Relaxed point defects in CaMgTe2 (R-3m)

Each is one defect in a periodic cell, named by the atoms that it adds and removes. Nearby atoms may have rearranged, and its site needn't be the most stable one. Unless it was free, the lattice is the bulk crystal's, which may come from another functional.

One Te vacancy (Ca12Mg12Te23, charge +2), relaxed in r2SCAN+rVV10:
47
Lattice="-8.6706 2.503 -7.1088 -2.1677 -8.7605 -7.1088 -10.8383 1.2515 7.1088" pbc="T T T"
Mg -10.842 -3.488 -10.863
Te -6.58 -6.267 -9.005
Te -8.725 -2.561 -9.005
Te -12.954 -2.544 -9.017
Ca -17.37 -4.997 -7.117
Ca -10.827 -1.234 -7.091
Ca -13.157 -4.909 -6.981
Ca -8.522 -4.917 -6.957
Te -8.692 -7.501 -5.224
Te -10.844 -3.773 -5.222
Te -15.263 -3.735 -5.152
Te -13.104 -0.056 -5.244
Te -4.284 -7.53 -5.104
Te -19.573 -3.789 -5.086
Te -6.427 -3.706 -5.13
Te -8.665 0.057 -5.108
Mg -11.061 1.127 -3.765
Mg -6.275 1.118 -3.753
Mg -10.854 -6.264 -3.567
Mg -15.159 -6.25 -3.553
Mg -6.498 -6.235 -3.553
Mg -8.654 -2.502 -3.553
Mg -17.366 -2.513 -3.483
Mg -13.034 -2.513 -3.539
Mg -4.292 -2.476 -3.505
Mg -15.198 1.24 -3.54
Te -10.774 -1.205 -1.965
Te -12.939 2.543 -1.964
Te -13.01 -4.995 -1.93
Te -8.695 -5.016 -1.947
Te -15.173 -1.245 -1.909
Te -6.516 -1.178 -1.908
Te -2.15 -1.237 -1.928
Te -17.337 2.5 -1.93
Ca -6.549 -3.779 -0.074
Ca -12.952 0.034 -0.106
Ca -13 -7.501 -0.011
Ca -15.166 -3.762 -0.01
Ca -10.848 -3.779 -0.01
Ca -17.348 0.016 -0.01
Ca -4.316 0.007 0.018
Ca -8.665 -0.174 0.126
Te -12.993 -2.404 1.858
Te -15.081 1.215 1.858
Te -10.804 1.272 1.857
Te -8.701 -2.588 1.955
Mg -10.827 -1.242 3.558

One Te vacancy (Ca12Mg12Te23, charge -2, atomic moments summing to 0.5 μB), relaxed in r2SCAN+rVV10:
47
Lattice="-8.6706 2.503 -7.1088 -2.1677 -8.7605 -7.1088 -10.8383 1.2515 7.1088" pbc="T T T"
Mg -10.841 -3.723 -10.637
Mg -11.484 -6.627 -9.792
Te -6.495 -6.266 -9.006
Te -13.045 -2.474 -9.013
Te -8.676 -2.486 -9.008
Ca -9.203 -5.31 -7.66
Ca -13.042 -5.04 -7.156
Ca -17.35 -5.013 -7.149
Ca -4.373 -5.023 -7.061
Ca -6.538 -1.27 -7.063
Ca -10.875 -1.235 -7.052
Te -8.726 -7.481 -5.262
Te -10.844 -3.814 -5.26
Te -4.315 -7.537 -5.171
Te -15.205 -3.79 -5.19
Te -6.596 -3.806 -5.234
Te -19.495 -3.741 -5.242
Te -13.103 -0.052 -5.224
Te -8.683 0.031 -5.172
Mg -15.205 -6.28 -3.551
Mg -10.859 -6.266 -3.581
Mg -6.49 -6.279 -3.593
Mg -4.451 -2.568 -3.594
Mg -17.362 -2.514 -3.564
Mg -12.99 -2.468 -3.603
Mg -8.684 -2.477 -3.592
Mg -15.139 1.254 -3.602
Mg -6.481 1.239 -3.529
Te -8.693 -5.016 -1.968
Te -13.033 -4.998 -1.937
Te -15.199 -1.26 -1.91
Te -10.835 -1.274 -1.947
Te -6.498 -1.292 -1.906
Te -2.2 -1.265 -1.916
Te -17.353 2.487 -1.939
Te -13.032 2.525 -1.944
Ca -12.993 0.011 -0.079
Ca -10.851 -3.751 -0.043
Ca -6.552 -3.779 -0.006
Ca -8.719 -0.009 -0.049
Ca -0.019 -0.008 -0.004
Ca -4.342 -0.036 0.057
Te -13.026 -2.495 1.911
Te -8.718 -2.511 1.921
Te -15.178 1.232 1.911
Te -10.886 1.226 1.937
Mg -10.876 -1.262 3.558

One Te vacancy (Ca12Mg12Te23, charge +1, atomic moments summing to 0.2 μB), relaxed in r2SCAN+rVV10:
47
Lattice="-8.6706 2.503 -7.1088 -2.1677 -8.7605 -7.1088 -10.8383 1.2515 7.1088" pbc="T T T"
Mg -10.837 -3.58 -10.77
Te -6.543 -6.262 -9.021
Te -12.98 -2.516 -9.024
Te -8.698 -2.529 -9.02
Ca -17.352 -5.002 -7.101
Ca -12.984 -5.009 -7.113
Ca -8.69 -5.015 -7.094
Ca -4.34 -5.012 -7.106
Ca -10.831 -1.236 -7.088
Ca -6.513 -1.247 -7.106
Te -8.676 -7.511 -5.194
Te -15.183 -3.767 -5.196
Te -10.844 -3.755 -5.195
Te -6.506 -3.755 -5.181
Te -13.052 -0.025 -5.209
Te -4.286 -7.53 -5.108
Te -19.553 -3.777 -5.107
Te -8.666 0.055 -5.113
Mg -6.357 1.172 -3.661
Mg -15.16 -6.252 -3.559
Mg -10.848 -6.259 -3.566
Mg -6.507 -6.243 -3.551
Mg -13.024 -2.513 -3.553
Mg -8.663 -2.508 -3.551
Mg -15.194 1.246 -3.553
Mg -10.971 1.178 -3.644
Mg -17.333 -2.495 -3.546
Mg -4.327 -2.495 -3.542
Te -13.009 -4.991 -1.919
Te -8.684 -5.01 -1.921
Te -15.179 -1.248 -1.919
Te -10.807 -1.224 -1.937
Te -6.505 -1.215 -1.915
Te -2.159 -1.242 -1.922
Te -17.335 2.502 -1.922
Te -12.974 2.525 -1.938
Ca -12.983 0.018 -0.055
Ca -13.001 -7.502 -0.013
Ca -10.842 -3.761 0.006
Ca -6.522 -3.763 -0.031
Ca -8.663 0.023 -0.003
Ca -4.32 0.004 0.021
Te -8.685 -2.505 1.913
Te -13.01 -2.448 1.883
Te -15.132 1.226 1.887
Te -10.832 1.253 1.901
Mg -10.83 -1.242 3.549

One Te vacancy (Ca12Mg12Te23, charge -3, atomic moments summing to 0.3 μB), relaxed in r2SCAN+rVV10:
47
Lattice="-8.6706 2.503 -7.1088 -2.1677 -8.7605 -7.1088 -10.8383 1.2515 7.1088" pbc="T T T"
Mg -10.929 -3.743 -10.446
Mg -11.363 -6.555 -9.763
Te -6.433 -6.251 -9.007
Te -13.126 -2.4 -9.009
Te -8.633 -2.439 -9.008
Ca -9.205 -5.31 -7.753
Ca -12.993 -5.014 -7.256
Ca -17.373 -5.006 -7.128
Ca -4.358 -5.022 -7.057
Ca -15.254 -1.294 -7.056
Ca -6.527 -1.26 -7.059
Ca -10.881 -1.248 -7.079
Ca -8.691 2.493 -7.073
Te -8.727 -7.469 -5.282
Te -10.837 -3.819 -5.283
Te -6.598 -3.807 -5.256
Te -4.356 -7.533 -5.2
Te -15.18 -3.808 -5.201
Te -19.502 -3.746 -5.22
Te -13.101 -0.052 -5.226
Te -8.701 -0.008 -5.205
Mg -15.189 -6.287 -3.558
Mg -10.855 -6.264 -3.59
Mg -6.497 -6.283 -3.613
Mg -4.449 -2.567 -3.634
Mg -17.377 -2.521 -3.584
Mg -12.972 -2.475 -3.609
Mg -8.691 -2.481 -3.613
Mg -15.135 1.272 -3.609
Mg -6.545 1.173 -3.338
Te -8.702 -5.018 -1.967
Te -13.022 -5.013 -1.941
Te -6.472 -1.399 -1.901
Te -15.191 -1.257 -1.921
Te -10.848 -1.31 -1.933
Te -2.187 -1.255 -1.918
Te -17.357 2.498 -1.942
Te -13.064 2.528 -1.933
Ca -8.671 0.023 -0.15
Ca -12.994 0.011 -0.06
Ca -10.859 -3.776 -0.02
Ca -4.357 -0.031 0.033
Te -13.029 -2.514 1.934
Te -8.723 -2.477 1.909
Te -15.196 1.242 1.935
Te -10.864 1.235 1.903
Mg -10.877 -1.245 3.553

One interstitial Te atom (Ca12Mg12Te25, charge -2), loosely relaxed in r2SCAN+rVV10:
49
Lattice="-8.6706 2.503 -7.1088 -2.1677 -8.7605 -7.1088 -10.8383 1.2515 7.1088" pbc="T T T"
Ca -10.681 -6.162 -13.957
Mg -10.865 -3.758 -10.734
Te -10.781 -6.224 -9.157
Te -6.573 -6.331 -9.078
Te -8.77 -2.521 -9.077
Te -12.972 -2.37 -9.067
Ca -12.953 -4.88 -7.278
Ca -4.449 -5.156 -7.225
Ca -17.332 -4.966 -7.205
Ca -6.688 -1.27 -7.221
Ca -8.733 -5.042 -7.129
Ca -10.881 -1.333 -6.934
Te -6.567 -3.792 -5.272
Te -15.143 -3.764 -5.238
Te -19.337 -3.657 -5.188
Te -8.66 -7.486 -5.138
Te -4.395 -7.494 -5.066
Te -10.809 -3.757 -5.143
Te -13.128 -0.071 -5.063
Te -8.687 -0.057 -5.069
Mg -4.431 -2.555 -3.801
Mg -10.891 -6.285 -3.664
Mg -10.896 1.22 -3.626
Mg -6.521 1.235 -3.629
Mg -6.466 -6.25 -3.528
Mg -15.173 -6.054 -3.522
Mg -17.291 -2.474 -3.542
Mg -13.014 -2.529 -3.499
Mg -8.646 -2.474 -3.53
Mg -15.199 1.258 -3.498
Te -12.989 -5.08 -1.983
Te -8.63 -4.981 -1.967
Te -6.368 -1.289 -1.957
Te -17.393 2.564 -1.976
Te -15.219 -1.273 -1.881
Te -10.849 -1.242 -1.909
Te -13.001 2.491 -1.906
Te -2.089 -1.21 -0.847
Ca -8.53 -0.018 -0.174
Ca -10.803 -3.77 -0.1
Ca -6.484 -3.744 -0.018
Ca -12.997 0.001 0.119
Ca -4.426 0.007 0.176
Te -10.421 1.487 1.459
Te -13.103 -2.931 1.582
Te -15.583 1.381 1.586
Te -8.661 -2.476 1.868
Te -12.904 0.048 3.126
Mg -10.641 -1.349 3.591

One interstitial Te atom (Ca12Mg12Te25, charge -1, atomic moments summing to 0.5 μB), loosely relaxed in r2SCAN+rVV10:
49
Lattice="-8.6706 2.503 -7.1088 -2.1677 -8.7605 -7.1088 -10.8383 1.2515 7.1088" pbc="T T T"
Mg -10.842 -3.735 -10.723
Te -6.521 -6.327 -9.095
Te -10.795 -6.234 -9.146
Te -8.746 -2.481 -9.097
Te -12.956 -2.401 -9.082
Ca -12.97 -4.938 -7.268
Ca -4.411 -5.124 -7.212
Ca -17.334 -4.961 -7.238
Ca -8.711 -5.029 -7.184
Ca -6.648 -1.259 -7.217
Ca -21.459 -4.883 -6.876
Ca -10.86 -1.45 -6.921
Te -6.578 -3.797 -5.284
Te -15.144 -3.707 -5.283
Te -19.335 -3.656 -5.179
Te -8.735 -7.466 -5.143
Te -4.367 -7.463 -5.083
Te -10.834 -3.839 -5.139
Te -13.108 -0.06 -5.079
Te -8.648 -0.057 -5.08
Mg -4.483 -2.59 -3.842
Mg -15.154 -6.016 -3.718
Mg -10.925 -6.311 -3.614
Mg -10.876 1.229 -3.626
Mg -6.486 1.237 -3.616
Mg -6.481 -6.263 -3.532
Mg -17.288 -2.467 -3.522
Mg -13.02 -2.513 -3.51
Mg -8.666 -2.482 -3.528
Mg -15.191 1.245 -3.512
Te -13.021 -5.083 -1.985
Te -8.621 -4.976 -1.976
Te -6.383 -1.256 -1.975
Te -17.418 2.531 -1.988
Te -15.204 -1.267 -1.889
Te -10.861 -1.235 -1.923
Te -13.004 2.48 -1.927
Te -2.118 -1.238 -0.7
Ca -8.585 -0.007 -0.164
Ca -10.797 -3.771 -0.126
Ca -6.444 -3.718 -0.075
Ca -13.018 -0.003 0.152
Ca -4.504 0.079 0.182
Te -13.048 -2.807 1.613
Te -15.465 1.367 1.606
Te -10.584 1.385 1.555
Te -8.615 -2.502 1.827
Mg -10.629 -1.343 3.379
Te -12.972 0.03 3.583

One interstitial Ca atom (Ca13Mg12Te24, charge +2), loosely relaxed in r2SCAN+rVV10:
49
Lattice="-8.6706 2.503 -7.1088 -2.1677 -8.7605 -7.1088 -10.8383 1.2515 7.1088" pbc="T T T"
Mg -10.618 -3.792 -10.726
Te -11.023 -6.255 -9.163
Te -6.601 -6.392 -9.146
Te -8.663 -2.505 -9.07
Te -12.983 -2.29 -8.965
Ca -8.914 -5.127 -7.342
Ca -6.543 -1.277 -7.157
Ca -17.285 -5.121 -7.121
Ca -13.068 -4.978 -7.129
Ca -15.209 -1.227 -7.054
Ca -10.747 -1.238 -7.068
Ca -21.555 -4.887 -6.99
Te -6.993 -3.869 -5.485
Te -10.914 -3.767 -5.251
Te -8.778 -7.531 -5.234
Te -4.31 -7.126 -5.235
Te -19.361 -3.813 -5.198
Te -15.212 -3.781 -5.199
Te -12.974 0.038 -5.233
Te -8.663 0.038 -5.206
Ca -4.342 -3.885 -4.626
Mg -6.667 -6.365 -3.644
Mg -15.151 -6.278 -3.593
Mg -10.822 -6.256 -3.601
Mg -12.998 -2.522 -3.618
Mg -8.759 -2.528 -3.618
Mg -17.329 -2.448 -3.586
Mg -6.571 1.194 -3.619
Mg -15.189 1.274 -3.61
Mg -10.876 1.091 -3.53
Mg -4.323 -1.783 -2.53
Te -8.552 -5.083 -1.984
Te -12.897 -5.03 -1.997
Te -10.83 -1.32 -1.973
Te -15.154 -1.204 -1.975
Te -12.986 2.477 -1.979
Te -17.318 2.515 -1.898
Te -6.741 -1.142 -1.788
Te -1.931 -1.113 -1.736
Ca -15.21 -3.85 -0.533
Ca -10.616 -3.883 -0.166
Ca -12.953 -0.068 -0.048
Ca -8.843 0.032 0.061
Ca -4.305 0.147 0.194
Te -12.503 -2.603 1.718
Te -8.622 -2.495 1.917
Te -10.903 1.283 1.922
Te -15.164 0.832 2.036
Mg -10.717 -1.226 3.553

One interstitial Ca atom (Ca13Mg12Te24, charge +1, atomic moments summing to 0.3 μB), relaxed in r2SCAN+rVV10:
49
Lattice="-8.6706 2.503 -7.1088 -2.1677 -8.7605 -7.1088 -10.8383 1.2515 7.1088" pbc="T T T"
Mg -10.842 -3.839 -10.735
Te -10.911 -6.342 -9.099
Te -8.751 -2.611 -9.116
Te -13.033 -2.728 -9.021
Te -6.702 -6.189 -8.92
Ca -13.066 -5.166 -7.167
Ca -17.352 -5.051 -7.198
Ca -4.352 -5.101 -7.165
Ca -6.647 -1.416 -7.238
Ca -8.885 -5.098 -7.094
Ca -10.917 -1.45 -7.085
Ca -8.663 2.42 -7.133
Te -6.662 -3.93 -5.32
Te -19.505 -3.829 -5.254
Te -15.204 -3.705 -5.313
Te -8.743 -0.123 -5.253
Te -8.722 -7.602 -5.176
Te -4.31 -7.574 -5.215
Te -10.958 -3.886 -5.165
Te -13.032 -0.1 -5.184
Mg -14.484 -5.931 -3.879
Ca -4.348 -2.789 -3.709
Mg -6.754 1.271 -3.719
Mg -6.522 -6.376 -3.605
Mg -17.354 -2.568 -3.613
Mg -8.715 -2.602 -3.65
Mg -15.211 1.151 -3.551
Mg -10.877 1.163 -3.591
Mg -10.802 -6.369 -3.537
Mg -13.019 -2.53 -3.538
Mg -3.785 0.314 -2.977
Te -8.612 -5.054 -1.989
Te -15.2 -1.35 -1.953
Te -10.79 -1.321 -1.971
Te -6.405 -1.177 -1.974
Te -13.048 2.395 -1.978
Te -12.885 -5.023 -1.855
Te -17.372 2.415 -1.949
Te -2.134 -1.474 -1.8
Ca -6.466 -3.749 -0.106
Ca -12.997 -0.111 -0.082
Ca -8.618 -0.08 -0.086
Ca -10.702 -3.812 -0.048
Ca -4.349 -0.068 0.209
Te -15.339 1.124 1.608
Te -12.9 -2.653 1.768
Te -10.759 1.071 1.813
Te -8.634 -2.572 1.882
Mg -10.829 -1.358 3.503

One interstitial Mg atom (Ca12Mg13Te24, charge +2), relaxed in r2SCAN+rVV10:
49
Lattice="-8.6706 2.503 -7.1088 -2.1677 -8.7605 -7.1088 -10.8383 1.2515 7.1088" pbc="T T T"
Mg -10.843 -3.817 -10.643
Te -10.866 -6.268 -9.029
Te -6.552 -6.251 -9.014
Te -8.69 -2.552 -9.016
Te -12.98 -2.535 -9.025
Ca -21.621 -4.973 -7.069
Ca -17.296 -4.955 -7.135
Ca -13.029 -5.007 -7.127
Ca -8.737 -5.045 -7.099
Ca -4.367 -5.006 -7.134
Ca -10.832 -1.308 -7.05
Ca -6.52 -1.279 -7.135
Te -8.729 -7.515 -5.179
Te -4.321 -7.486 -5.209
Te -10.872 -3.801 -5.181
Te -6.563 -3.791 -5.24
Te -19.486 -3.745 -5.186
Te -15.166 -3.71 -5.223
Te -12.99 0.006 -5.191
Te -8.641 -0.002 -5.211
Mg -6.509 -6.268 -3.603
Mg -17.365 -2.519 -3.581
Mg -12.989 -2.484 -3.586
Mg -8.685 -2.504 -3.602
Mg -15.148 1.256 -3.586
Mg -10.811 1.266 -3.613
Mg -10.778 -6.222 -3.488
Mg -6.563 1.281 -3.532
Mg -15.159 -5.856 -3.398
Mg -4.717 -2.713 -3.426
Te -15.229 -1.282 -1.976
Te -10.79 -1.266 -1.982
Te -12.995 2.554 -1.984
Te -12.955 -4.968 -1.886
Te -8.618 -4.977 -1.937
Te -6.526 -1.207 -1.911
Te -17.287 2.53 -1.886
Te -2.162 -1.245 -1.744
Ca -13.017 -0.004 -0.368
Ca -10.768 -3.742 -0.027
Ca -6.454 -3.727 -0.021
Ca -8.686 -0.016 -0.017
Ca -4.384 0.032 0.061
Te -13 -2.533 1.873
Te -8.624 -2.522 1.886
Te -10.843 1.247 1.911
Te -15.194 1.263 1.875
Mg -13.026 -0.019 2.758
Mg -10.476 -1.446 3.708

One interstitial Mg atom (Ca12Mg13Te24, charge +1, atomic moments summing to 0.3 μB), relaxed in r2SCAN+rVV10:
49
Lattice="-8.6706 2.503 -7.1088 -2.1677 -8.7605 -7.1088 -10.8383 1.2515 7.1088" pbc="T T T"
Mg -10.827 -3.76 -10.665
Te -10.856 -6.269 -9.05
Te -6.505 -6.249 -9.017
Te -12.983 -2.622 -8.96
Te -8.663 -2.507 -9.016
Ca -8.741 -5.048 -7.154
Ca -17.265 -4.88 -7.197
Ca -13.033 -5.082 -7.065
Ca -10.825 -1.27 -7.091
Ca -15.124 -1.224 -7.084
Ca -21.522 -4.918 -7.025
Te -6.602 -3.812 -5.304
Te -8.715 -7.517 -5.204
Te -4.309 -7.487 -5.215
Te -10.869 -3.795 -5.204
Te -19.434 -3.712 -5.165
Te -15.145 -3.708 -5.191
Te -12.975 0.015 -5.196
Te -8.637 0.007 -5.214
Mg -6.49 -6.298 -3.628
Mg -12.978 -2.476 -3.58
Mg -8.702 -2.472 -3.627
Mg -15.137 1.261 -3.58
Mg -10.802 1.271 -3.619
Mg -6.501 1.262 -3.558
Mg -10.799 -6.237 -3.528
Mg -17.336 -2.5 -3.549
Mg -15.128 -5.989 -3.446
Mg -4.964 -2.869 -3.304
Te -8.574 -4.947 -1.997
Te -15.202 -1.268 -1.965
Te -10.798 -1.236 -1.987
Te -12.974 2.535 -1.988
Te -12.932 -4.96 -1.916
Te -6.596 -1.174 -1.857
Te -17.266 2.543 -1.917
Te -1.981 -1.143 -1.669
Ca -13.014 -0.002 -0.271
Ca -10.694 -3.75 -0.085
Ca -15.155 -3.746 -0.018
Ca -17.324 0.011 -0.019
Ca -8.748 0.013 0.043
Ca -4.345 0.019 0.016
Te -12.846 -2.607 1.77
Te -15.186 1.447 1.763
Te -8.616 -2.506 1.916
Te -10.999 1.16 1.968
Mg -13.501 -0.28 2.923
Mg -10.589 -1.348 3.658

Te in place of one Ca atom (Ca11Mg12Te25, charge -4), loosely relaxed in r2SCAN+rVV10:
48
Lattice="-8.6706 2.503 -7.1088 -2.1677 -8.7605 -7.1088 -10.8383 1.2515 7.1088" pbc="T T T"
Mg -10.892 -4.374 -11.439
Te -10.799 -6.198 -9.058
Te -6.387 -6.327 -8.965
Te -8.575 -2.47 -8.955
Te -13.08 -2.43 -8.863
Ca -8.55 -5.003 -7.151
Ca -10.763 -1.192 -7.166
Ca -4.134 -5.387 -7.061
Ca -17.418 -5.049 -7.122
Ca -12.991 -4.987 -7.143
Ca -6.529 -1.155 -7.081
Te -2.435 -7.981 -6.88
Te -15.177 -3.736 -5.337
Te -10.728 -3.736 -5.349
Te -8.752 -7.492 -5.236
Te -6.456 -3.719 -5.2
Te -13.026 0.082 -5.215
Te -8.698 -0.037 -5.073
Te -19.045 -3.749 -4.879
Te -4.943 -7.346 -4.673
Mg -12.909 -2.317 -3.801
Mg -10.914 -6.273 -3.623
Mg -15.119 -6.238 -3.577
Mg -8.634 -2.437 -3.586
Mg -6.485 1.204 -3.562
Mg -15.259 1.276 -3.556
Mg -4.337 -2.628 -3.539
Mg -10.851 1.276 -3.488
Mg -17.161 -2.419 -3.414
Mg -6.791 -6.148 -3.227
Te -13.003 -4.631 -2.431
Te -2.2 -1.387 -2.158
Te -17.301 2.504 -2.011
Te -8.801 -4.911 -1.865
Te -15.15 -1.261 -1.861
Te -10.834 -1.273 -1.877
Te -6.414 -1.196 -1.845
Te -13.069 2.378 -1.74
Ca -11.184 -4.249 0.007
Ca -6.552 -3.697 0.02
Ca -8.665 -0.004 -0.049
Ca -3.886 0.015 -0.008
Ca -13.016 -0.168 0.079
Te -8.744 -2.521 1.849
Te -10.857 1.214 1.832
Te -15.158 1.223 1.917
Te -12.98 -2.689 1.966
Mg -10.775 -1.324 3.595

Te in place of one Ca atom (Ca11Mg12Te25, charge -1, atomic moments summing to 0.6 μB), loosely relaxed in r2SCAN+rVV10:
48
Lattice="-8.6706 2.503 -7.1088 -2.1677 -8.7605 -7.1088 -10.8383 1.2515 7.1088" pbc="T T T"
Mg -10.745 -3.717 -10.637
Te -6.444 -6.312 -9.008
Te -10.792 -6.229 -8.992
Te -12.954 -2.433 -8.976
Te -8.665 -2.443 -9.01
Ca -17.428 -5.001 -7.1
Ca -12.974 -4.956 -7.126
Ca -8.649 -4.988 -7.13
Ca -15.124 -1.229 -7.112
Ca -10.795 -1.096 -7.055
Te -8.658 -7.482 -5.191
Te -6.518 -3.762 -5.225
Te -15.187 -3.733 -5.249
Te -10.81 -3.721 -5.218
Te -19.511 -3.75 -5.14
Te -13.023 0.002 -5.099
Te -8.598 -0.11 -4.956
Te -4.382 -7.351 -4.903
Mg -15.087 -6.144 -3.665
Mg -10.878 -6.255 -3.558
Mg -4.493 -2.586 -3.632
Mg -17.375 -2.539 -3.575
Mg -6.459 1.304 -3.553
Mg -6.592 -6.228 -3.461
Mg -8.696 -2.559 -3.485
Mg -13.003 -2.539 -3.522
Mg -15.219 1.286 -3.495
Mg -10.828 1.255 -3.465
Te -2.112 -1.317 -2.475
Te -12.988 -4.964 -2
Te -17.321 2.528 -1.976
Te -8.665 -4.984 -1.896
Te -15.214 -1.265 -1.902
Te -10.837 -1.262 -1.858
Te -6.414 -1.232 -1.873
Te -13.019 2.522 -1.856
Ca -15.121 -3.815 -0.015
Ca -10.89 -3.826 0.009
Te -1.186 -0.522 -0.014
Ca -13.02 -0.002 -0.011
Ca -8.62 0.004 -0.026
Ca -17.371 0.089 -0.011
Ca -4.259 0 0.103
Te -10.776 1.286 1.786
Te -13.011 -2.508 1.883
Te -8.642 -2.532 1.855
Te -15.181 1.253 1.889
Mg -10.631 -1.252 3.434

Te in place of one Ca atom (Ca11Mg12Te25, charge -3, atomic moments summing to 0.5 μB), relaxed in r2SCAN+rVV10:
48
Lattice="-8.6706 2.503 -7.1088 -2.1677 -8.7605 -7.1088 -10.8383 1.2515 7.1088" pbc="T T T"
Mg -10.827 -3.725 -10.597
Te -6.472 -6.3 -9.051
Te -10.77 -6.243 -8.951
Te -8.683 -2.447 -9.018
Te -12.903 -2.365 -8.857
Ca -4.145 -5.547 -7.104
Ca -17.486 -5.002 -7.108
Ca -12.982 -4.956 -7.127
Ca -8.618 -4.991 -7.121
Ca -15.118 -1.212 -7.068
Ca -10.664 -0.763 -7.121
Te -15.209 -3.758 -5.266
Te -6.455 -3.823 -5.269
Te -10.772 -3.664 -5.305
Te -8.636 -7.5 -5.199
Te -19.506 -3.728 -5.1
Te -13.004 0.051 -5.105
Te -8.573 -0.176 -4.933
Te -4.557 -7.371 -4.618
Mg -10.85 -6.263 -3.669
Mg -4.496 -2.615 -3.693
Mg -15.104 -6.231 -3.598
Mg -17.369 -2.521 -3.569
Mg -12.96 -2.447 -3.629
Mg -6.48 1.25 -3.572
Mg -8.637 -2.554 -3.519
Mg -10.777 1.239 -3.495
Mg -15.214 1.254 -3.447
Mg -6.641 -6.184 -3.341
Te -2.343 -1.381 -2.483
Te -12.891 -4.844 -2.206
Te -17.349 2.512 -2.009
Te -8.674 -4.954 -1.881
Te -15.213 -1.352 -1.9
Te -10.832 -1.237 -1.849
Te -6.405 -1.241 -1.831
Te -13.069 2.467 -1.76
Ca -10.891 -3.838 -0.008
Ca -13.076 -0.08 0.011
Ca -8.608 -0.004 -0.007
Ca -4.072 0.005 0.024
Te -1.043 -0.008 0.003
Ca -17.378 0.056 -0.028
Te -13.036 -2.636 1.802
Te -10.824 1.246 1.787
Te -15.239 1.273 1.823
Te -8.679 -2.515 1.877
Mg -10.793 -1.244 3.484

Ca in place of one Te atom (Ca13Mg12Te23, charge +2), loosely relaxed in r2SCAN+rVV10:
48
Lattice="-8.6706 2.503 -7.1088 -2.1677 -8.7605 -7.1088 -10.8383 1.2515 7.1088" pbc="T T T"
Mg -10.809 -3.141 -10.764
Ca -10.857 -6.241 -10.013
Te -6.516 -6.257 -8.975
Te -12.981 -2.516 -8.999
Te -8.678 -2.515 -8.979
Ca -17.364 -5.005 -7.08
Ca -4.329 -4.993 -7.093
Ca -10.832 -1.237 -7.06
Ca -6.493 -1.247 -7.089
Ca -12.956 -5.012 -7.031
Ca -8.724 -5.041 -7.026
Te -13.179 -0.1 -5.286
Te -15.214 -3.787 -5.176
Te -6.498 -3.747 -5.163
Te -8.646 -7.534 -5.142
Te -4.252 -7.54 -5.06
Te -10.844 -3.72 -5.139
Te -19.586 -3.787 -5.027
Te -8.658 0.094 -5.047
Mg -10.849 -6.265 -3.56
Mg -11.342 0.951 -3.647
Mg -5.981 0.972 -3.633
Mg -15.12 -6.254 -3.531
Mg -6.517 -6.222 -3.541
Mg -13.056 -2.559 -3.534
Mg -17.303 -2.479 -3.52
Mg -8.649 -2.531 -3.533
Mg -4.34 -2.505 -3.512
Mg -15.25 1.24 -3.537
Te -13.009 -4.994 -1.886
Te -8.72 -5.034 -1.908
Te -10.769 -1.261 -1.933
Te -2.174 -1.255 -1.904
Te -15.165 -1.237 -1.909
Te -6.498 -1.239 -1.887
Te -17.335 2.497 -1.881
Te -12.974 2.574 -1.938
Ca -6.599 -3.816 -0.056
Ca -12.898 0.073 -0.148
Ca -10.851 -3.771 0.025
Ca -4.319 -0.001 0.047
Ca -8.649 0.053 0.063
Te -13.006 -2.31 1.801
Te -15.019 1.168 1.81
Te -8.719 -2.52 1.93
Te -10.824 1.26 1.951
Mg -10.806 -1.203 3.576
Ca -10.84 1.253 7.076

Ca in place of one Te atom (Ca13Mg12Te23, charge +4), loosely relaxed in r2SCAN+rVV10:
48
Lattice="-8.6706 2.503 -7.1088 -2.1677 -8.7605 -7.1088 -10.8383 1.2515 7.1088" pbc="T T T"
Mg -10.75 -3.071 -10.807
Ca -10.946 -6.24 -10.254
Te -12.919 -2.608 -9.006
Te -6.613 -6.25 -8.927
Te -8.701 -2.579 -8.914
Ca -17.364 -5.025 -7.121
Ca -10.847 -1.235 -7.071
Ca -13.176 -4.866 -6.837
Ca -8.495 -4.906 -6.808
Te -13.251 -0.145 -5.332
Te -8.66 -7.527 -5.172
Te -10.84 -3.737 -5.169
Te -4.28 -7.541 -5.114
Te -15.343 -3.75 -5.103
Te -6.384 -3.68 -5.07
Te -8.675 0.105 -5.063
Te -19.625 -3.801 -4.983
Mg -11.413 0.889 -3.767
Mg -5.938 0.974 -3.693
Mg -10.857 -6.269 -3.559
Mg -15.126 -6.265 -3.541
Mg -6.512 -6.215 -3.535
Mg -13.081 -2.551 -3.534
Mg -8.64 -2.536 -3.519
Mg -4.268 -2.464 -3.486
Mg -15.258 1.211 -3.546
Mg -17.334 -2.498 -3.383
Te -12.834 2.59 -1.961
Te -13.021 -4.986 -1.917
Te -8.738 -5.049 -1.933
Te -2.16 -1.251 -1.918
Te -15.135 -1.218 -1.895
Te -10.696 -1.18 -1.945
Te -6.538 -1.168 -1.889
Te -17.329 2.487 -1.912
Ca -12.868 0.091 -0.175
Ca -13.001 -7.498 -0.078
Ca -6.632 -3.842 -0.11
Ca -10.873 -3.769 -0.01
Ca -15.153 -3.729 -0.003
Ca -17.307 0.021 0.012
Ca -4.331 -0.02 0.03
Ca -8.633 -0.227 0.254
Te -12.984 -2.275 1.772
Te -14.977 1.176 1.787
Te -10.773 1.284 1.884
Te -8.748 -2.655 2.003
Mg -10.812 -1.199 3.562
